Relaxed crystal structures

HfV3O9 (Cc), relaxed in r2SCAN+U:
{"group": "Cc", "cell": {"a": 14.562, "b": 7.153, "c": 10.452, "beta": 126.57}, "sites": [["Hf", "4a", 0, 0.2433, 0], ["V", "4a", 0.1284, 0.4064, 0.8181], ["V", "4a", 0.2543, 0.0413, 0.7553], ["V", "4a", 0.3645, 0.3987, 0.6746], ["O", "4a", 0.0259, 0.3536, 0.8425], ["O", "4a", 0.091, 0.4554, 0.1606], ["O", "4a", 0.1451, 0.0828, 0.1007], ["O", "4a", 0.2005, 0.192, 0.8217], ["O", "4a", 0.2467, 0.4907, 0.5038], ["O", "4a", 0.3242, 0.1715, 0.6953], ["O", "4a", 0.3497, 0.1072, 0.4005], ["O", "4a", 0.4042, 0.4695, 0.3333], ["O", "4a", 0.4708, 0.3779, 0.6549]]}

TiV2O4 (P-1), relaxed in r2SCAN+U:
{"group": "P-1", "cell": {"a": 3.017, "b": 5.116, "c": 5.167, "alpha": 101.7, "beta": 106.1, "gamma": 91.74}, "sites": [["Ti", "1a", 0, 0, 0], ["V", "2i", 0.2253, 0.7295, 0.4729], ["O", "2i", 0.1448, 0.3454, 0.2711], ["O", "2i", 0.3827, 0.1107, 0.7419]]}

TiV2O4 (Fd-3m), relaxed in r2SCANh:
{"group": "Fd-3m", "origin": 2, "cell": {"a": 8.481}, "sites": [["Ti", "8a", 0.125, 0.125, 0.125], ["V", "16d", 0.5, 0.5, 0.5], ["O", "32e", 0.2501, 0.2501, 0.2501]]}

TiV2O4 (P-1), relaxed in r2SCANh:
{"group": "P-1", "cell": {"a": 3.015, "b": 5.174, "c": 5.013, "alpha": 102.45, "beta": 107.15, "gamma": 90.92}, "sites": [["Ti", "1a", 0, 0, 0], ["V", "2i", 0.2118, 0.7367, 0.4636], ["O", "2i", 0.1555, 0.3393, 0.2717], ["O", "2i", 0.3923, 0.1116, 0.763]]}
